Relaxed structures from a DFT study of the etch step *MoOCl2 + *Cl → MoOCl3(g) (the Mo is an adatom, and takes Cl from the terrace) on Mo(110) with 0.9 Cl per nm² on its terrace

They can include metastable forms and reference structures, such as a clean host or a free molecule. Learned potentials proposed many of the starting structures, and made any amorphous part.

A slab (3 Cl, 65 Mo and 1 O atoms), relaxed in r2SCAN+rVV10 with the first 32 atoms held:
69
Lattice="10.8912 0 0 -3.6304 10.2683 0 0 0 22.5" pbc="T T F"
Mo 0.908 1.284 6
Mo 3.63 1.284 6
Mo 6.353 1.284 6
Mo 9.076 1.284 6
Mo 0 3.851 6
Mo 2.723 3.851 6
Mo 5.446 3.851 6
Mo 8.168 3.851 6
Mo -0.908 6.418 6
Mo 1.815 6.418 6
Mo 4.538 6.418 6
Mo 7.261 6.418 6
Mo -1.815 8.985 6
Mo 0.908 8.985 6
Mo 3.63 8.985 6
Mo 6.353 8.985 6
Mo 0 0 8.223
Mo 2.723 0 8.223
Mo 5.446 0 8.223
Mo 8.168 0 8.223
Mo -0.908 2.567 8.223
Mo 1.815 2.567 8.223
Mo 4.538 2.567 8.223
Mo 7.261 2.567 8.223
Mo -1.815 5.134 8.223
Mo 0.908 5.134 8.223
Mo 3.63 5.134 8.223
Mo 6.353 5.134 8.223
Mo -2.723 7.701 8.223
Mo 0 7.701 8.223
Mo 2.723 7.701 8.223
Mo 5.446 7.701 8.223
Mo 3.634 1.267 10.439
Mo 6.321 1.257 10.435
Mo 9.076 1.268 10.421
Mo 5.447 3.835 10.45
Mo 1.808 6.433 10.427
Mo 7.283 6.433 10.433
Mo 6.352 8.984 10.447
Mo 0.908 1.293 10.453
Mo 2.731 3.848 10.481
Mo -0.011 3.858 10.49
Mo 8.178 3.876 10.454
Mo -0.891 6.413 10.471
Mo 4.525 6.416 10.452
Mo -1.806 8.984 10.458
Mo 0.905 8.967 10.463
Mo 3.621 8.987 10.456
Mo 7.378 2.507 12.548
Mo 5.491 0.027 12.626
Mo -0.864 2.529 12.637
Mo 1.909 2.487 12.607
Mo 0.888 5.13 12.64
Mo 3.566 5.2 12.616
Mo 6.283 5.202 12.614
Mo 0.01 7.664 12.593
Mo 2.727 7.691 12.587
Mo 5.431 7.749 12.589
Mo 8.161 7.683 12.568
Mo 4.588 10.243 12.597
Mo -3.627 10.262 12.58
Mo -0.915 10.264 12.565
Mo 4.497 2.55 12.735
Mo 8.957 5.172 12.756
O 4.895 4.27 13.942
Cl 0.662 3.407 14.523
Mo 6.807 3.648 14.533
Cl 5.249 1.577 14.936
Cl 8.68 4.863 15.308

A slab (3 Cl, 65 Mo and 1 O atoms), relaxed in r2SCAN+rVV10 with the first 32 atoms held:
69
Lattice="10.8912 0 0 -3.6304 10.2683 0 0 0 22.5" pbc="T T F"
Mo 0.908 1.284 6
Mo 3.63 1.284 6
Mo 6.353 1.284 6
Mo 9.076 1.284 6
Mo 0 3.851 6
Mo 2.723 3.851 6
Mo 5.446 3.851 6
Mo 8.168 3.851 6
Mo -0.908 6.418 6
Mo 1.815 6.418 6
Mo 4.538 6.418 6
Mo 7.261 6.418 6
Mo -1.815 8.985 6
Mo 0.908 8.985 6
Mo 3.63 8.985 6
Mo 6.353 8.985 6
Mo 0 0 8.223
Mo 2.723 0 8.223
Mo 5.446 0 8.223
Mo 8.168 0 8.223
Mo -0.908 2.567 8.223
Mo 1.815 2.567 8.223
Mo 4.538 2.567 8.223
Mo 7.261 2.567 8.223
Mo -1.815 5.134 8.223
Mo 0.908 5.134 8.223
Mo 3.63 5.134 8.223
Mo 6.353 5.134 8.223
Mo -2.723 7.701 8.223
Mo 0 7.701 8.223
Mo 2.723 7.701 8.223
Mo 5.446 7.701 8.223
Mo 3.608 1.26 10.448
Mo 2.727 3.854 10.433
Mo 8.184 3.86 10.425
Mo -0.898 6.416 10.446
Mo 7.274 6.461 10.425
Mo 0.901 8.969 10.424
Mo 6.325 8.994 10.423
Mo 0.9 1.284 10.472
Mo 6.338 1.285 10.466
Mo 9.062 1.289 10.47
Mo 0.007 3.846 10.454
Mo 5.443 3.842 10.465
Mo 1.825 6.409 10.457
Mo 4.549 6.423 10.468
Mo -1.826 8.995 10.475
Mo 3.63 8.99 10.462
Mo -2.722 7.702 12.54
Mo 1.771 2.606 12.635
Mo 4.459 2.567 12.634
Mo 9.872 2.608 12.596
Mo -1.791 5.123 12.594
Mo 0.938 5.122 12.592
Mo 6.463 5.163 12.558
Mo -0.011 7.695 12.59
Mo 2.627 7.783 12.564
Mo -0.856 10.217 12.592
Mo 4.613 10.205 12.589
Mo 1.809 10.264 12.638
Mo 7.198 10.262 12.631
Mo 7.223 2.589 12.727
Mo 3.615 5.135 12.709
Mo 5.414 7.682 12.683
O 5.11 6.043 13.933
Cl 1.44 0.873 14.494
Mo 5.38 4.027 14.464
Cl 5.854 1.548 14.658
Cl 5.191 4.277 16.759

A slab (3 Cl, 65 Mo and 1 O atoms), relaxed in r2SCAN+rVV10 with the first 32 atoms held:
69
Lattice="10.8912 0 0 -3.6304 10.2683 0 0 0 22.5" pbc="T T F"
Mo 0.908 1.284 6
Mo 3.63 1.284 6
Mo 6.353 1.284 6
Mo 9.076 1.284 6
Mo 0 3.851 6
Mo 2.723 3.851 6
Mo 5.446 3.851 6
Mo 8.168 3.851 6
Mo -0.908 6.418 6
Mo 1.815 6.418 6
Mo 4.538 6.418 6
Mo 7.261 6.418 6
Mo -1.815 8.985 6
Mo 0.908 8.985 6
Mo 3.63 8.985 6
Mo 6.353 8.985 6
Mo 0 0 8.223
Mo 2.723 0 8.223
Mo 5.446 0 8.223
Mo 8.168 0 8.223
Mo -0.908 2.567 8.223
Mo 1.815 2.567 8.223
Mo 4.538 2.567 8.223
Mo 7.261 2.567 8.223
Mo -1.815 5.134 8.223
Mo 0.908 5.134 8.223
Mo 3.63 5.134 8.223
Mo 6.353 5.134 8.223
Mo -2.723 7.701 8.223
Mo 0 7.701 8.223
Mo 2.723 7.701 8.223
Mo 5.446 7.701 8.223
Mo 0.888 1.277 10.441
Mo 3.602 1.272 10.425
Mo 1.832 6.422 10.441
Mo 7.271 6.451 10.409
Mo 6.337 1.285 10.464
Mo 9.062 1.278 10.458
Mo -0.001 3.843 10.473
Mo 2.716 3.85 10.46
Mo 5.446 3.84 10.453
Mo 8.187 3.844 10.459
Mo -0.894 6.408 10.464
Mo 4.543 6.429 10.462
Mo -1.817 8.987 10.455
Mo 0.91 8.986 10.453
Mo 3.642 8.986 10.471
Mo 6.341 8.996 10.451
Mo 6.448 5.142 12.549
Mo 2.711 0.009 12.556
Mo 10.87 0.007 12.592
Mo -0.849 2.546 12.601
Mo 4.559 2.541 12.642
Mo 1.882 2.557 12.618
Mo 0.918 5.175 12.616
Mo 9.031 5.197 12.643
Mo -2.716 7.704 12.552
Mo -0.014 7.727 12.6
Mo 2.639 7.736 12.576
Mo 4.555 10.202 12.587
Mo 1.81 10.258 12.583
Mo 7.246 2.541 12.738
Mo 3.56 5.199 12.69
Mo 5.414 7.657 12.684
O 5.089 5.878 13.964
Mo 5.724 3.86 14.467
Cl -0.539 4.232 14.526
Cl 3.194 3.415 14.804
Cl 7.343 2.336 15.3

A molecule (3 Cl, 1 Mo and 1 O atoms, net moment 1 μB), relaxed in r2SCAN+rVV10:
5
pbc="F F F"
Mo 0.006 0.207 0.043
O -0.635 1.324 1.088
Cl -0.706 -1.771 0.846
Cl -0.916 0.228 -2.012
Cl 2.251 0.012 0.035

A slab (3 Cl, 65 Mo and 1 O atoms), relaxed in r2SCAN+rVV10 with the first 32 atoms held:
69
Lattice="10.8912 0 0 -3.6304 10.2683 0 0 0 22.5" pbc="T T F"
Mo 0.908 1.284 6
Mo 3.63 1.284 6
Mo 6.353 1.284 6
Mo 9.076 1.284 6
Mo 0 3.851 6
Mo 2.723 3.851 6
Mo 5.446 3.851 6
Mo 8.168 3.851 6
Mo -0.908 6.418 6
Mo 1.815 6.418 6
Mo 4.538 6.418 6
Mo 7.261 6.418 6
Mo -1.815 8.985 6
Mo 0.908 8.985 6
Mo 3.63 8.985 6
Mo 6.353 8.985 6
Mo 0 0 8.223
Mo 2.723 0 8.223
Mo 5.446 0 8.223
Mo 8.168 0 8.223
Mo -0.908 2.567 8.223
Mo 1.815 2.567 8.223
Mo 4.538 2.567 8.223
Mo 7.261 2.567 8.223
Mo -1.815 5.134 8.223
Mo 0.908 5.134 8.223
Mo 3.63 5.134 8.223
Mo 6.353 5.134 8.223
Mo -2.723 7.701 8.223
Mo 0 7.701 8.223
Mo 2.723 7.701 8.223
Mo 5.446 7.701 8.223
Mo 0.895 1.274 10.44
Mo 9.066 1.28 10.449
Mo -0.001 3.816 10.438
Mo -0.916 6.427 10.446
Mo 1.841 6.422 10.443
Mo 4.556 6.426 10.421
Mo 7.26 6.418 10.446
Mo 0.901 8.993 10.449
Mo 3.635 1.279 10.458
Mo 6.354 1.289 10.453
Mo 8.184 3.839 10.474
Mo 2.722 3.876 10.464
Mo 5.425 3.872 10.477
Mo -1.804 8.971 10.453
Mo 3.637 8.993 10.462
Mo 6.354 8.989 10.461
Mo 10.875 0.002 12.547
Mo 9.023 5.147 12.542
Mo 2.747 7.694 12.535
Mo 8.164 0.003 12.59
Mo 4.587 2.501 12.601
Mo 1.794 2.557 12.573
Mo 7.28 2.554 12.586
Mo 6.317 5.141 12.593
Mo 0.874 5.178 12.566
Mo 5.455 7.673 12.574
Mo 8.146 7.688 12.587
Mo -0.869 10.226 12.617
Mo 1.849 10.255 12.581
Mo -0.044 7.719 12.653
Mo -0.901 2.562 12.764
Mo 3.682 5.144 12.901
Mo 1.532 3.991 14.596
Cl 2.935 1.807 14.687
O 3.244 4.905 14.709
Cl 0.512 6.333 14.834
Cl -0.582 2.834 15.254

A slab (3 Cl, 65 Mo and 1 O atoms), relaxed in r2SCAN+rVV10 with the first 32 atoms held:
69
Lattice="10.8912 0 0 -3.6304 10.2683 0 0 0 22.5" pbc="T T F"
Mo 0.908 1.284 6
Mo 3.63 1.284 6
Mo 6.353 1.284 6
Mo 9.076 1.284 6
Mo 0 3.851 6
Mo 2.723 3.851 6
Mo 5.446 3.851 6
Mo 8.168 3.851 6
Mo -0.908 6.418 6
Mo 1.815 6.418 6
Mo 4.538 6.418 6
Mo 7.261 6.418 6
Mo -1.815 8.985 6
Mo 0.908 8.985 6
Mo 3.63 8.985 6
Mo 6.353 8.985 6
Mo 0 0 8.223
Mo 2.723 0 8.223
Mo 5.446 0 8.223
Mo 8.168 0 8.223
Mo -0.908 2.567 8.223
Mo 1.815 2.567 8.223
Mo 4.538 2.567 8.223
Mo 7.261 2.567 8.223
Mo -1.815 5.134 8.223
Mo 0.908 5.134 8.223
Mo 3.63 5.134 8.223
Mo 6.353 5.134 8.223
Mo -2.723 7.701 8.223
Mo 0 7.701 8.223
Mo 2.723 7.701 8.223
Mo 5.446 7.701 8.223
Mo 3.624 1.271 10.439
Mo 9.08 1.28 10.438
Mo 2.704 3.821 10.448
Mo -0.905 6.408 10.437
Mo 1.798 6.43 10.435
Mo 4.56 6.445 10.448
Mo 7.27 6.428 10.439
Mo 0.918 8.985 10.437
Mo 0.893 1.281 10.462
Mo 6.347 1.299 10.474
Mo -0.006 3.842 10.454
Mo 5.43 3.862 10.478
Mo 8.152 3.851 10.474
Mo -1.817 8.987 10.465
Mo 3.637 8.993 10.454
Mo 6.351 9 10.462
Mo 8.161 0.005 12.593
Mo 10.872 0.014 12.575
Mo 7.352 2.503 12.646
Mo 1.82 2.571 12.619
Mo 9.976 2.574 12.592
Mo -1.78 5.149 12.585
Mo 0.832 5.187 12.634
Mo 3.544 5.195 12.569
Mo -2.714 7.688 12.55
Mo -0.025 7.719 12.578
Mo 5.444 7.696 12.619
Mo 2.648 7.755 12.633
Mo 1.813 10.23 12.585
Mo -0.892 10.264 12.55
Mo 4.562 2.49 12.699
Mo 6.434 5.138 12.699
O 6.078 3.404 13.97
Mo 4.457 4.551 14.556
Cl 2.349 6.04 14.774
Cl 3.145 2.494 14.898
Cl 5.959 6.473 14.898

A slab (3 Cl, 65 Mo and 1 O atoms), relaxed in r2SCAN+rVV10 with the first 32 atoms held:
69
Lattice="10.8912 0 0 -3.6304 10.2683 0 0 0 22.5" pbc="T T F"
Mo 0.908 1.284 6
Mo 3.63 1.284 6
Mo 6.353 1.284 6
Mo 9.076 1.284 6
Mo 0 3.851 6
Mo 2.723 3.851 6
Mo 5.446 3.851 6
Mo 8.168 3.851 6
Mo -0.908 6.418 6
Mo 1.815 6.418 6
Mo 4.538 6.418 6
Mo 7.261 6.418 6
Mo -1.815 8.985 6
Mo 0.908 8.985 6
Mo 3.63 8.985 6
Mo 6.353 8.985 6
Mo 0 0 8.223
Mo 2.723 0 8.223
Mo 5.446 0 8.223
Mo 8.168 0 8.223
Mo -0.908 2.567 8.223
Mo 1.815 2.567 8.223
Mo 4.538 2.567 8.223
Mo 7.261 2.567 8.223
Mo -1.815 5.134 8.223
Mo 0.908 5.134 8.223
Mo 3.63 5.134 8.223
Mo 6.353 5.134 8.223
Mo -2.723 7.701 8.223
Mo 0 7.701 8.223
Mo 2.723 7.701 8.223
Mo 5.446 7.701 8.223
Mo -0.899 6.407 10.444
Mo 1.797 6.428 10.431
Mo 4.562 6.444 10.432
Mo 0.918 8.984 10.443
Mo 3.642 8.992 10.445
Mo 0.887 1.281 10.453
Mo 3.609 1.272 10.457
Mo 6.354 1.29 10.458
Mo 9.067 1.292 10.453
Mo -0.003 3.836 10.457
Mo 2.717 3.813 10.463
Mo 5.444 3.85 10.459
Mo 8.164 3.859 10.465
Mo 7.277 6.424 10.459
Mo -1.819 8.982 10.473
Mo 6.352 8.997 10.46
Mo 3.631 5.213 12.51
Mo -0.001 0.039 12.58
Mo -0.895 2.566 12.6
Mo -1.784 5.135 12.588
Mo 0.866 5.179 12.623
Mo -2.708 7.695 12.553
Mo -0.025 7.716 12.583
Mo 2.663 7.727 12.61
Mo 5.443 7.718 12.612
Mo -0.911 10.238 12.554
Mo 1.827 10.223 12.563
Mo 4.553 10.252 12.584
Mo 4.559 2.515 12.71
Mo 7.304 2.524 12.65
Mo 1.823 2.608 12.707
Mo 6.364 5.126 12.68
O 3.142 2.748 14.249
Mo 4.444 4.293 14.564
Cl 2.456 5.91 14.679
Cl 6.104 2.477 14.911
Cl 5.965 6.292 14.907
